Relaxed surfaces of AuGaO2 (P42/mmc)

Miller indices refer to the conventional cell with roughly a = 3.1 Å, c = 12.2 Å. A slab's termination, or an adsorbate's site, needn't be the most stable one. Unless it was free, the lattice is the bulk crystal's, which may come from another functional.

A (110) slab (20 Au, 20 Ga and 40 O atoms), relaxed in r2SCAN:
80
Lattice="8.7833 0 0 4.3916 12.1592 0 0 0 25.1991" pbc="T T F"
O 3.562 2.188 8.138
O 6.163 4.08 8.09
O 6.163 8.079 8.09
O 12.345 9.972 8.138
O 7.089 1.809 8.219
O 9.653 3.978 8.154
Au 5.966 6.08 8.194
Au 9.716 6.08 8.22
O 9.653 8.182 8.154
O 7.089 10.35 8.219
Au 3.183 0.153 8.26
Au 11.966 12.006 8.26
Ga 5.347 2.495 8.623
Ga 7.891 3.471 8.597
Ga 7.891 8.688 8.597
Ga 5.347 9.664 8.623
Ga 2.226 3.08 9.107
Ga 11.009 9.079 9.107
O 1.085 2.09 10.212
O 9.868 10.07 10.212
O 3.334 4.036 10.27
Au 3.318 6.08 10.296
O 3.334 8.123 10.27
Au 1.032 0.041 10.41
O 5.325 2.012 10.423
O 7.796 4.019 10.38
O 7.796 8.14 10.38
O 5.325 10.147 10.423
Au 9.815 12.119 10.41
Au 7.787 6.08 10.519
Ga 8.849 3.01 11.463
Ga 4.327 3.07 11.528
Ga 4.327 9.089 11.528
Ga 8.849 9.149 11.463
Au 3.294 0 12.6
Au 7.685 0 12.6
O 3.2 2.058 12.585
O 7.779 2.058 12.614
O 5.49 4.024 12.6
O 9.881 4.014 12.6
Au 5.49 6.08 12.6
Au 9.881 6.08 12.6
O 5.49 8.135 12.6
O 9.881 8.146 12.6
O 7.779 10.101 12.614
O 11.983 10.101 12.585
Ga 2.13 3.01 13.736
Ga 6.652 3.07 13.671
Ga 6.652 9.089 13.671
Ga 10.914 9.149 13.736
Au 3.192 6.08 14.68
Au 1.164 0.041 14.789
O 5.654 2.012 14.776
O 3.183 4.019 14.819
O 3.183 8.14 14.819
O 5.654 10.147 14.776
Au 9.947 12.119 14.789
O 7.646 4.036 14.929
Au 7.661 6.08 14.903
O 7.646 8.123 14.929
O 1.111 2.09 14.987
O 9.895 10.07 14.987
Ga 8.753 3.08 16.093
Ga 8.753 9.079 16.093
Ga 5.632 2.495 16.576
Ga 3.088 3.471 16.602
Ga 11.871 8.688 16.602
Ga 5.632 9.664 16.576
Au 7.796 0.153 16.939
Au 7.796 12.006 16.939
O 3.89 1.809 16.98
O 10.109 3.978 17.045
Au 5.013 6.08 17.005
Au 10.047 6.08 16.979
O 10.109 8.182 17.045
O 3.89 10.35 16.98
O 7.417 2.188 17.061
O 4.816 4.08 17.109
O 4.816 8.079 17.109
O 7.417 9.972 17.061

A (110) slab (10 Au, 10 Ga and 20 O atoms), relaxed in r2SCAN with the first 16 atoms held:
40
Lattice="4.3916 0 0 0 12.1592 0 0 0 24.1012" pbc="T T F"
Au 3.294 0 10.404
O 3.294 2.051 10.404
O 1.098 4.029 10.404
Au 1.098 6.08 10.404
O 1.098 8.13 10.404
O 3.294 10.108 10.404
Ga 0 3.04 11.502
Ga 0 9.119 11.502
Au 1.098 0 12.6
O 1.098 2.051 12.6
O 3.294 4.029 12.6
Au 3.294 6.08 12.6
O 3.294 8.13 12.6
O 1.098 10.108 12.6
Ga 2.196 3.04 13.697
Ga 2.196 9.119 13.697
Ga 0 3.04 6.93
Ga 0 9.119 6.93
O 1.109 2.031 8.188
O 3.283 4.048 8.188
O 3.283 8.111 8.188
O 1.109 10.128 8.188
Au 1.12 0 8.273
Au 3.272 6.08 8.273
Ga 2.196 3.04 9.275
Ga 2.196 9.119 9.275
Au 3.301 0 14.687
O 3.335 2.021 14.693
O 1.056 4.059 14.693
Au 1.09 6.08 14.687
O 1.056 8.101 14.693
O 3.335 10.138 14.693
Ga 0 3.04 15.917
Ga 0 9.119 15.917
Au 1.066 0 16.582
Au 3.326 6.08 16.582
O 1.125 1.915 16.738
O 3.267 4.165 16.738
O 3.267 7.994 16.738
O 1.125 10.244 16.738
